Relaxed structures from a DFT study of Al on B's site at the intrinsic stacking fault on (111) in BN (F-43m)

They can include metastable forms and reference structures, such as a clean host or a free molecule. Learned potentials proposed many of the starting structures, and made any amorphous part.

A guest at one site (AlB131N132), relaxed in r2SCAN:
264
Lattice="7.6573 -4.4209 0 0 8.8419 0 0 0 22.9619" pbc="T T T"
N 3.829 -2.211 1.537
N 6.381 -2.21 1.537
N 0.001 0 1.535
N 2.553 0 1.538
N 5.104 0 1.535
N 1.277 2.21 1.538
N 3.829 2.21 1.538
N 6.382 2.211 1.537
N 0 4.421 1.537
N 2.553 4.419 1.535
N 5.106 4.421 1.537
N 1.277 6.631 1.537
B 5.105 -2.948 2.057
B 1.277 -0.737 2.056
B 3.829 -0.737 2.056
B 6.379 -0.736 2.055
B 0 1.474 2.056
B 2.553 1.473 2.058
B 5.105 1.474 2.056
B 1.276 3.684 2.056
B 3.829 3.684 2.056
B 6.384 3.685 2.055
B 0 5.894 2.057
B 2.553 5.891 2.055
N 5.105 -2.948 3.62
N 1.277 -0.738 3.617
N 3.828 -0.738 3.617
N 6.376 -0.734 3.613
N 0 1.475 3.617
N 2.553 1.473 3.621
N 5.106 1.475 3.617
N 1.275 3.684 3.617
N 3.83 3.684 3.617
N 6.387 3.687 3.613
N 0 5.894 3.62
N 2.553 5.888 3.613
B 6.384 -3.682 4.138
B 5.102 -1.473 4.138
B 7.648 -1.468 4.129
B 1.276 0.736 4.139
B 3.829 0.736 4.139
B 6.379 0.739 4.138
B 2.553 2.947 4.139
B 5.115 2.953 4.129
B 1.276 5.154 4.138
B 3.83 5.154 4.138
B 0.003 7.369 4.138
B 2.553 7.357 4.129
N 6.384 -3.68 5.702
N 5.099 -1.474 5.702
N 7.637 -1.462 5.678
N 1.274 0.735 5.704
N 3.831 0.735 5.704
N 6.378 0.741 5.702
N 2.553 2.95 5.704
N 5.125 2.959 5.678
N 1.274 5.152 5.702
N 3.832 5.152 5.702
N 2.553 7.344 5.678
N 0.006 7.368 5.702
B 6.371 -2.205 6.221
B 0.002 0.001 6.226
B 2.553 -0.042 6.202
B 5.103 0.001 6.226
B 7.648 0.006 6.221
B 1.241 2.231 6.202
B 3.865 2.231 6.202
B 6.392 2.216 6.221
B 2.553 4.418 6.226
B 5.115 4.427 6.221
B 1.276 6.62 6.221
B 3.829 6.62 6.221
N 2.553 -0.173 7.731
N 1.127 2.296 7.731
N 3.978 2.296 7.731
N 6.351 -2.203 7.793
N 0.005 0.003 7.791
N 5.1 0.003 7.791
N 7.636 0.022 7.793
N 6.411 2.218 7.793
N 2.553 4.415 7.791
N 5.127 4.443 7.793
N 1.268 6.601 7.793
N 3.837 6.601 7.793
B 5.105 -2.948 8.314
B 7.616 -2.929 8.306
B 3.834 -0.782 8.306
B 6.37 -0.731 8.316
Al 2.553 1.473 8.318
B 5.147 1.492 8.306
B 1.24 3.711 8.306
B 3.866 3.711 8.306
B 6.392 3.69 8.316
B 0 5.894 8.314
B 2.553 5.882 8.316
B 1.272 8.06 8.306
N 5.105 -2.948 9.885
N 7.656 -2.944 9.887
N 3.826 -0.74 9.887
N 6.378 -0.735 9.884
N 5.107 1.477 9.887
N 1.273 3.683 9.887
N 3.833 3.683 9.887
N 6.385 3.686 9.884
N 0 5.894 9.885
N 2.553 5.89 9.884
N 1.279 8.102 9.887
N 2.553 1.473 10.065
B 6.381 -3.683 10.412
B 5.104 -1.475 10.412
B 7.655 -1.472 10.414
B 6.382 0.738 10.412
B 5.108 2.949 10.414
B 1.275 5.157 10.412
B 3.831 5.157 10.412
B 0.001 7.367 10.412
B 2.553 7.365 10.414
B 1.268 0.732 10.459
B 3.837 0.732 10.459
B 2.553 2.957 10.459
N 2.553 -1.473 11.993
N 5.107 -1.475 11.99
N 1.262 0.728 12.02
N 3.843 0.728 12.02
N 6.383 0.736 11.99
N 0.001 2.947 11.993
N 5.104 2.947 11.993
N 7.656 2.946 11.99
N 2.553 2.963 12.02
N 1.276 5.16 11.99
N 3.829 5.16 11.99
N 6.379 5.157 11.99
B 5.105 -2.948 12.518
B 7.652 -2.949 12.529
B 3.833 -0.742 12.529
B 6.382 -0.738 12.519
B 2.553 1.473 12.537
B 5.111 1.472 12.529
B 1.275 3.689 12.529
B 3.831 3.689 12.529
B 6.38 3.683 12.519
B 0 5.894 12.518
B 2.553 5.896 12.519
B 1.273 8.1 12.529
N 5.105 -2.948 14.093
N 7.655 -2.946 14.099
N 3.829 -0.74 14.099
N 6.381 -0.737 14.094
N 2.553 1.473 14.102
N 5.108 1.475 14.099
N 1.274 3.686 14.099
N 3.832 3.686 14.099
N 6.382 3.684 14.094
N 0 5.894 14.093
N 2.553 5.893 14.094
N 1.276 8.102 14.099
B 6.38 -3.684 14.618
B 5.106 -1.475 14.618
B 7.656 -1.473 14.62
B 1.275 0.736 14.621
B 3.83 0.736 14.621
B 6.382 0.737 14.618
B 2.553 2.949 14.621
B 5.107 2.948 14.62
B 1.276 5.158 14.618
B 3.83 5.158 14.618
B 0 7.367 14.618
B 2.553 7.366 14.62
N 6.381 -3.685 16.179
N 2.553 -1.475 16.179
N 5.106 -1.474 16.179
N 1.276 0.736 16.18
N 3.83 0.736 16.18
N 6.382 0.736 16.179
N 0 2.947 16.179
N 2.553 2.948 16.18
N 5.106 2.947 16.179
N 1.276 5.158 16.179
N 3.829 5.158 16.179
N 0 7.367 16.179
B 3.829 -2.211 16.699
B 6.381 -2.211 16.699
B 2.553 -0.001 16.699
B 5.106 -0.001 16.698
B 1.276 2.21 16.699
B 3.829 2.21 16.699
B 6.381 2.21 16.699
B 0 4.421 16.699
B 2.553 4.422 16.698
B 5.105 4.421 16.699
B 1.276 6.631 16.699
B 0 8.841 16.698
N 3.829 -2.211 18.259
N 6.381 -2.211 18.259
N 0 0 18.259
N 2.553 0 18.259
N 5.105 0 18.259
N 1.276 2.21 18.259
N 3.829 2.21 18.259
N 6.381 2.21 18.259
N 0 4.421 18.259
N 2.553 4.421 18.259
N 5.105 4.421 18.259
N 1.276 6.631 18.259
B 5.105 -2.948 18.779
B 1.276 -0.737 18.778
B 3.829 -0.737 18.778
B 6.381 -0.737 18.778
B 0 1.473 18.778
B 2.553 1.473 18.778
B 5.105 1.473 18.778
B 1.276 3.684 18.778
B 3.829 3.684 18.778
B 6.381 3.684 18.778
B 0 5.894 18.779
B 2.553 5.895 18.778
N 5.105 -2.948 20.339
N 1.276 -0.737 20.339
N 3.829 -0.737 20.339
N 6.381 -0.737 20.339
N 0 1.473 20.339
N 2.553 1.473 20.339
N 5.105 1.473 20.339
N 1.277 3.684 20.339
N 3.829 3.684 20.339
N 6.381 3.684 20.339
N 0 5.894 20.339
N 2.553 5.894 20.339
B 6.381 -3.684 20.858
B 2.553 -1.474 20.858
B 5.105 -1.474 20.858
B 1.277 0.737 20.858
B 3.829 0.737 20.858
B 6.381 0.737 20.858
B 0 2.947 20.858
B 2.553 2.947 20.858
B 5.105 2.947 20.858
B 1.276 5.158 20.858
B 3.829 5.158 20.858
B 0 7.368 20.858
N 6.381 -3.684 22.419
N 2.553 -1.474 22.419
N 5.105 -1.474 22.419
N 1.277 0.737 22.419
N 3.829 0.737 22.419
N 6.381 0.737 22.419
N 0 2.947 22.419
N 2.553 2.947 22.419
N 5.105 2.947 22.419
N 1.276 5.157 22.419
N 3.829 5.157 22.419
N 0 7.368 22.419
B 3.829 -2.211 22.938
B 6.381 -2.211 22.938
B 0.001 0 22.938
B 2.553 0 22.938
B 5.105 0 22.938
B 1.277 2.21 22.938
B 3.829 2.21 22.938
B 6.382 2.21 22.938
B 0 4.421 22.938
B 2.553 4.42 22.938
B 5.105 4.421 22.938
B 1.276 6.631 22.938

A guest at one site (AlB131N132), relaxed in r2SCAN:
264
Lattice="7.6573 -4.4209 0 0 8.8419 0 0 0 22.9619" pbc="T T T"
N 6.351 -2.203 1.54
N 2.553 -0.172 1.48
N 0.005 0.002 1.539
N 5.1 0.002 1.539
N 7.636 0.022 1.54
N 6.411 2.218 1.54
N 1.128 2.296 1.48
N 3.978 2.296 1.48
N 2.553 4.415 1.539
N 5.127 4.443 1.54
N 1.268 6.601 1.54
N 3.837 6.601 1.54
B 5.105 -2.948 2.062
B 7.616 -2.93 2.053
B 3.834 -0.782 2.053
B 6.37 -0.731 2.064
Al 2.553 1.473 2.07
B 5.147 1.491 2.053
B 1.24 3.711 2.053
B 3.865 3.711 2.053
B 6.392 3.69 2.064
B 0 5.894 2.062
B 2.553 5.882 2.064
B 1.271 8.06 2.053
N 5.105 -2.948 3.634
N 7.656 -2.944 3.634
N 3.827 -0.74 3.634
N 6.378 -0.735 3.632
N 5.107 1.476 3.634
N 1.273 3.683 3.634
N 3.833 3.683 3.634
N 6.384 3.685 3.632
N 0 5.894 3.634
N 2.553 5.891 3.632
N 1.278 8.102 3.634
N 2.553 1.473 3.82
B 6.381 -3.684 4.156
B 5.105 -1.475 4.156
B 7.655 -1.473 4.156
B 1.267 0.731 4.204
B 3.838 0.731 4.204
B 6.382 0.737 4.156
B 5.108 2.948 4.156
B 2.553 2.957 4.204
B 1.276 5.158 4.156
B 3.83 5.158 4.156
B 0 7.367 4.156
B 2.553 7.365 4.156
N 2.553 -1.475 5.722
N 5.107 -1.475 5.723
N 6.383 0.735 5.723
N 0 2.947 5.722
N 5.106 2.947 5.722
N 7.656 2.946 5.723
N 1.277 5.159 5.723
N 3.829 5.159 5.723
N 6.38 5.156 5.723
N 1.26 0.727 5.752
N 3.845 0.727 5.752
N 2.553 2.965 5.752
B 3.83 -2.21 6.243
B 6.381 -2.212 6.243
B 6.382 2.209 6.243
B 0.001 4.421 6.243
B 5.104 4.421 6.243
B 1.275 6.631 6.243
B 2.553 -0.005 6.256
B 5.112 -0.005 6.256
B 1.272 2.212 6.256
B 3.833 2.212 6.256
B 2.553 4.429 6.256
B 7.65 4.416 6.256
N 3.829 -2.21 7.806
N 6.382 -2.212 7.806
N 2.553 -0.002 7.813
N 5.11 -0.003 7.814
N 1.275 2.211 7.813
N 3.831 2.211 7.813
N 6.381 2.209 7.806
N 0.001 4.421 7.806
N 2.553 4.426 7.814
N 5.104 4.421 7.806
N 7.652 4.418 7.814
N 1.276 6.632 7.806
B 5.105 -2.948 8.326
B 7.656 -2.949 8.33
B 3.831 -0.739 8.33
B 6.384 -0.739 8.329
B 2.553 1.473 8.33
B 5.107 1.472 8.33
B 1.276 3.686 8.33
B 3.829 3.686 8.33
B 6.379 3.682 8.329
B 0 5.894 8.326
B 2.553 5.897 8.329
B 1.275 8.103 8.33
N 5.105 -2.948 9.888
N 3.83 -0.738 9.889
N 6.383 -0.738 9.889
N 0 1.473 9.889
N 2.553 1.473 9.889
N 5.106 1.473 9.889
N 1.276 3.684 9.889
N 3.829 3.684 9.889
N 6.38 3.683 9.889
N 0 5.894 9.888
N 2.553 5.896 9.889
N 1.276 8.104 9.889
B 2.553 -1.474 10.414
B 5.106 -1.474 10.413
B 1.276 0.736 10.413
B 3.829 0.736 10.413
B 6.382 0.736 10.413
B 0 2.947 10.414
B 2.553 2.947 10.413
B 5.105 2.947 10.414
B 1.276 5.158 10.413
B 3.829 5.158 10.413
B 6.381 5.157 10.413
B 0 7.367 10.413
N 6.381 -3.685 11.985
N 2.553 -1.474 11.986
N 5.105 -1.474 11.985
N 1.276 0.736 11.985
N 3.829 0.736 11.985
N 6.382 0.736 11.985
N 0 2.947 11.986
N 2.553 2.947 11.985
N 5.105 2.947 11.986
N 1.276 5.158 11.985
N 3.829 5.158 11.985
N 0 7.368 11.985
B 5.105 -2.948 12.513
B 1.276 -0.737 12.513
B 3.829 -0.737 12.513
B 6.382 -0.737 12.513
B 0 1.473 12.513
B 2.553 1.473 12.512
B 5.105 1.473 12.513
B 1.277 3.684 12.513
B 3.829 3.684 12.513
B 6.381 3.684 12.513
B 0 5.894 12.513
B 2.553 5.894 12.513
N 5.105 -2.948 14.084
N 1.276 -0.737 14.084
N 3.829 -0.737 14.084
N 6.381 -0.737 14.085
N 0 1.473 14.084
N 2.553 1.473 14.084
N 5.105 1.473 14.084
N 1.276 3.684 14.084
N 3.829 3.684 14.084
N 6.381 3.684 14.085
N 0 5.894 14.084
N 2.553 5.894 14.085
B 6.381 -3.684 14.607
B 2.553 -1.474 14.607
B 5.105 -1.474 14.607
B 1.277 0.736 14.607
B 3.829 0.736 14.607
B 6.381 0.736 14.607
B 0 2.947 14.607
B 2.553 2.947 14.607
B 5.105 2.947 14.607
B 1.276 5.157 14.607
B 3.829 5.157 14.607
B 0 7.368 14.607
N 6.381 -3.684 16.166
N 2.553 -1.474 16.167
N 5.105 -1.474 16.166
N 1.277 0.737 16.166
N 3.829 0.737 16.166
N 6.381 0.737 16.166
N 0 2.947 16.167
N 2.553 2.947 16.166
N 5.105 2.947 16.167
N 1.276 5.157 16.166
N 3.829 5.157 16.166
N 0 7.368 16.166
B 3.829 -2.211 16.686
B 6.381 -2.211 16.686
B 0.001 0 16.685
B 2.553 0 16.686
B 5.105 0 16.685
B 1.277 2.21 16.686
B 3.829 2.21 16.686
B 6.382 2.21 16.686
B 0 4.421 16.686
B 2.553 4.42 16.685
B 5.105 4.421 16.686
B 1.276 6.631 16.686
N 3.829 -2.211 18.247
N 6.381 -2.211 18.247
N 0.001 0 18.245
N 2.553 0 18.247
N 5.104 0 18.245
N 1.277 2.21 18.247
N 3.829 2.21 18.247
N 6.382 2.21 18.247
N 0 4.421 18.247
N 2.553 4.419 18.245
N 5.106 4.421 18.247
N 1.277 6.63 18.247
B 5.105 -2.948 18.767
B 1.277 -0.737 18.766
B 3.829 -0.737 18.766
B 6.379 -0.736 18.764
B 0 1.473 18.766
B 2.553 1.473 18.767
B 5.105 1.473 18.766
B 1.276 3.684 18.766
B 3.829 3.684 18.766
B 6.384 3.685 18.764
B 0 5.894 18.767
B 2.553 5.891 18.764
N 5.105 -2.948 20.329
N 1.277 -0.738 20.326
N 3.828 -0.738 20.326
N 6.376 -0.734 20.322
N 0 1.475 20.326
N 2.553 1.473 20.33
N 5.106 1.475 20.326
N 1.275 3.683 20.326
N 3.83 3.683 20.326
N 6.387 3.687 20.322
N 0 5.894 20.329
N 2.553 5.888 20.322
B 6.384 -3.682 20.847
B 5.102 -1.473 20.847
B 7.648 -1.469 20.839
B 1.276 0.736 20.849
B 3.829 0.736 20.849
B 6.379 0.739 20.847
B 2.553 2.947 20.849
B 5.115 2.952 20.839
B 1.276 5.154 20.847
B 3.83 5.154 20.847
B 0.003 7.369 20.847
B 2.553 7.357 20.839
N 6.384 -3.68 22.412
N 5.099 -1.474 22.412
N 7.637 -1.462 22.387
N 1.274 0.735 22.413
N 3.831 0.735 22.413
N 6.378 0.741 22.412
N 2.553 2.949 22.413
N 5.125 2.959 22.387
N 1.274 5.152 22.412
N 3.832 5.152 22.412
N 2.553 7.345 22.387
N 0.006 7.368 22.412
B 6.371 -2.206 22.93
B 0.002 0.001 22.935
B 2.553 -0.041 22.912
B 5.103 0.001 22.935
B 7.648 0.006 22.93
B 1.241 2.23 22.912
B 3.864 2.23 22.912
B 6.391 2.215 22.93
B 2.553 4.418 22.935
B 5.115 4.427 22.93
B 1.276 6.62 22.93
B 3.829 6.62 22.93

A guest at one site (AlB131N132), relaxed in r2SCAN:
264
Lattice="7.6573 -4.4209 0 0 8.8419 0 0 0 22.9619" pbc="T T T"
N 3.826 -2.209 1.548
N 5.105 0 1.55
N 3.832 2.212 1.548
N 0.001 4.417 1.548
N 2.553 4.421 1.55
N 6.378 -2.211 1.55
N 2.555 0.003 1.55
N 1.28 2.21 1.55
N 6.384 2.208 1.55
N 5.104 4.424 1.55
N 1.275 6.628 1.55
N 0.001 0 1.735
B 5.103 -2.946 2.072
B 1.286 -0.742 2.119
B 3.83 -0.736 2.072
B 6.381 -0.736 2.072
B 0.001 1.484 2.119
B 2.555 1.475 2.072
B 5.105 1.473 2.072
B 1.278 3.685 2.072
B 3.828 3.685 2.072
B 6.372 3.679 2.119
B 0.001 5.892 2.072
B 2.553 5.894 2.072
N 5.105 -2.947 3.638
N 3.831 -0.738 3.638
N 6.382 -0.735 3.638
N 2.553 1.474 3.638
N 5.104 1.473 3.638
N 1.277 3.686 3.638
N 3.828 3.683 3.638
N 0.001 5.894 3.638
N 2.555 5.894 3.638
N 1.293 -0.746 3.668
N 0.001 1.492 3.668
N 6.366 3.675 3.668
B 6.378 -3.682 4.172
B 2.56 -1.478 4.172
B 5.106 -1.473 4.158
B 1.281 0.739 4.172
B 3.829 0.736 4.158
B 6.38 0.737 4.158
B 2.552 2.948 4.158
B 5.098 2.943 4.172
B 0.001 2.955 4.172
B 1.278 5.158 4.158
B 3.829 5.157 4.158
B 0.001 7.364 4.172
N 6.38 -3.683 5.729
N 2.558 -1.477 5.73
N 5.106 -1.474 5.722
N 1.278 0.738 5.729
N 3.829 0.736 5.722
N 6.381 0.738 5.722
N 2.552 2.947 5.722
N 5.1 2.944 5.73
N 0.001 2.953 5.73
N 1.277 5.159 5.722
N 3.83 5.157 5.722
N 0.001 7.366 5.729
B 3.831 -2.212 6.245
B 6.381 -2.208 6.246
B 0.001 0 6.246
B 2.555 -0.001 6.246
B 5.105 0 6.242
B 1.277 2.213 6.246
B 3.827 2.209 6.245
B 6.38 2.209 6.246
B 0.001 4.424 6.245
B 2.553 4.421 6.242
B 5.103 4.42 6.246
B 1.279 6.63 6.246
N 3.831 -2.211 7.806
N 6.382 -2.21 7.806
N 0.001 0 7.806
N 2.554 0 7.806
N 5.105 0 7.804
N 1.277 2.211 7.806
N 3.828 2.21 7.806
N 6.381 2.21 7.806
N 0.001 4.423 7.806
N 2.553 4.421 7.804
N 5.105 4.421 7.806
N 1.277 6.631 7.806
B 5.106 -2.947 8.325
B 1.277 -0.737 8.325
B 3.83 -0.737 8.325
B 6.382 -0.736 8.325
B 0.001 1.474 8.325
B 2.553 1.474 8.325
B 5.105 1.473 8.325
B 1.277 3.685 8.325
B 3.829 3.684 8.325
B 6.381 3.684 8.325
B 0.001 5.895 8.325
B 2.554 5.894 8.325
N 5.106 -2.947 9.885
N 1.277 -0.737 9.885
N 3.83 -0.737 9.885
N 6.382 -0.736 9.885
N 0.001 1.474 9.885
N 2.553 1.474 9.885
N 5.105 1.474 9.885
N 1.277 3.685 9.885
N 3.829 3.684 9.885
N 6.382 3.684 9.885
N 0.001 5.895 9.885
N 2.553 5.894 9.885
B 6.382 -3.684 10.409
B 2.553 -1.474 10.409
B 5.106 -1.474 10.409
B 1.277 0.737 10.409
B 3.829 0.737 10.409
B 6.382 0.737 10.409
B 0.001 2.948 10.409
B 2.553 2.947 10.409
B 5.105 2.947 10.409
B 1.277 5.158 10.409
B 3.829 5.158 10.409
B 0.001 7.368 10.409
N 6.382 -3.684 11.981
N 2.553 -1.474 11.981
N 5.105 -1.474 11.982
N 1.277 0.737 11.981
N 3.829 0.737 11.982
N 6.382 0.737 11.982
N 0.001 2.947 11.981
N 2.553 2.947 11.982
N 5.105 2.947 11.981
N 1.277 5.158 11.982
N 3.829 5.158 11.982
N 0.001 7.368 11.981
B 5.105 -2.947 12.509
B 1.277 -0.737 12.508
B 3.829 -0.737 12.509
B 6.382 -0.737 12.509
B 0.001 1.474 12.508
B 2.553 1.474 12.509
B 5.105 1.474 12.509
B 1.277 3.684 12.509
B 3.829 3.684 12.509
B 6.382 3.684 12.508
B 0.001 5.895 12.509
B 2.553 5.895 12.509
N 5.105 -2.947 14.081
N 1.276 -0.737 14.08
N 3.829 -0.737 14.08
N 6.382 -0.737 14.08
N 0.001 1.473 14.08
N 2.553 1.474 14.081
N 5.105 1.474 14.08
N 1.277 3.684 14.08
N 3.829 3.684 14.08
N 6.382 3.684 14.08
N 0.001 5.895 14.081
N 2.553 5.895 14.08
B 6.382 -3.684 14.603
B 2.552 -1.473 14.602
B 5.105 -1.473 14.603
B 1.277 0.737 14.603
B 3.829 0.737 14.603
B 6.382 0.737 14.603
B 0.001 2.947 14.602
B 2.553 2.948 14.603
B 5.106 2.948 14.602
B 1.277 5.158 14.603
B 3.829 5.158 14.603
B 0.001 7.368 14.603
N 6.382 -3.684 16.163
N 2.552 -1.473 16.161
N 5.105 -1.473 16.163
N 1.277 0.737 16.163
N 3.83 0.737 16.163
N 6.382 0.736 16.163
N 0 2.946 16.161
N 2.553 2.948 16.163
N 5.106 2.948 16.161
N 1.277 5.157 16.163
N 3.829 5.158 16.163
N 0.001 7.369 16.163
B 3.826 -2.209 16.68
B 6.382 -2.211 16.682
B 0.001 0 16.683
B 2.553 0 16.682
B 5.105 0 16.683
B 1.277 2.21 16.682
B 3.832 2.212 16.68
B 6.382 2.211 16.682
B 0.001 4.418 16.68
B 2.553 4.421 16.683
B 5.106 4.421 16.682
B 1.277 6.632 16.682
N 3.824 -2.207 18.238
N 6.38 -2.211 18.242
N 0 0 18.246
N 2.553 0.001 18.242
N 5.105 0 18.245
N 1.278 2.21 18.242
N 3.835 2.214 18.238
N 6.382 2.21 18.242
N 0 4.415 18.238
N 2.553 4.421 18.245
N 5.105 4.422 18.242
N 1.276 6.63 18.242
B 5.096 -2.942 18.755
B 1.277 -0.737 18.765
B 3.827 -0.735 18.763
B 6.381 -0.74 18.763
B 0 1.474 18.765
B 2.562 1.479 18.755
B 5.108 1.475 18.763
B 1.278 3.681 18.763
B 3.831 3.686 18.763
B 6.381 3.684 18.765
B 0.001 5.884 18.755
B 2.55 5.896 18.763
N 5.085 -2.936 20.303
N 1.279 -0.738 20.329
N 3.826 -0.732 20.327
N 6.379 -0.742 20.327
N 0 1.476 20.329
N 2.573 1.485 20.303
N 5.111 1.474 20.327
N 1.279 3.679 20.327
N 3.832 3.689 20.327
N 6.379 3.683 20.329
N 0.001 5.871 20.303
N 2.547 5.895 20.327
B 6.346 -3.664 20.828
B 5.096 -1.467 20.846
B 3.839 0.742 20.846
B 6.381 0.725 20.846
B 1.312 0.757 20.828
B 2.563 2.954 20.846
B 1.277 5.146 20.846
B 3.819 5.163 20.846
B 0.001 7.327 20.828
B 2.551 -1.472 20.851
B 0.001 2.945 20.851
B 5.107 2.948 20.851
N 6.233 -3.598 22.357
N 2.548 -1.471 22.416
N 5.084 -1.451 22.418
N 3.859 0.745 22.418
N 6.373 0.707 22.418
N 1.425 0.823 22.357
N 0.001 2.942 22.416
N 2.575 2.969 22.418
N 5.11 2.95 22.416
N 1.285 5.128 22.418
N 3.799 5.166 22.418
N 0.001 7.197 22.357
B 3.818 -2.204 22.941
B 6.345 -2.183 22.931
Al 0 0 22.948
B 2.594 0.018 22.931
B 5.105 0 22.939
B 1.313 2.237 22.931
B 3.84 2.217 22.941
B 6.377 2.166 22.931
B 0.001 4.408 22.941
B 2.553 4.421 22.939
B 5.064 4.439 22.931
B 1.282 6.586 22.931
